Relaxed crystal structures

FeCoIr (I4mm), relaxed in PBE:
{"group": "I4mm", "cell": {"a": 2.643, "c": 10.719}, "sites": [["Ir", "2a", 0, 0, 0], ["Co", "2a", 0, 0, 0.3323], ["Fe", "2a", 0, 0, 0.6717]]}

FeCoPt (I4mm), relaxed in PBE:
{"group": "I4mm", "cell": {"a": 2.772, "c": 10.182}, "sites": [["Pt", "2a", 0, 0, 0], ["Co", "2a", 0, 0, 0.3209], ["Fe", "2a", 0, 0, 0.6799]]}

FeCoB (P4/mbm), relaxed in PBE:
{"group": "P4/mbm", "cell": {"a": 5.04, "c": 4.183}, "sites": [["Fe", "4g", 0.1656, 0.6656, 0], ["Co", "4h", 0.6661, 0.1661, 0.5], ["B", "4e", 0, 0, 0.2567]]}

FeCoPt (Imm2), relaxed in PBE:
{"group": "Imm2", "cell": {"a": 2.766, "b": 9.462, "c": 8.949}, "sites": [["Fe", "2a", 0, 0, 0], ["Fe", "4d", 0, 0.3278, 0.0711], ["Co", "2a", 0, 0, 0.7112], ["Co", "4d", 0, 0.3681, 0.6766], ["Pt", "2a", 0, 0, 0.3936], ["Pt", "4d", 0, 0.3021, 0.3615]]}
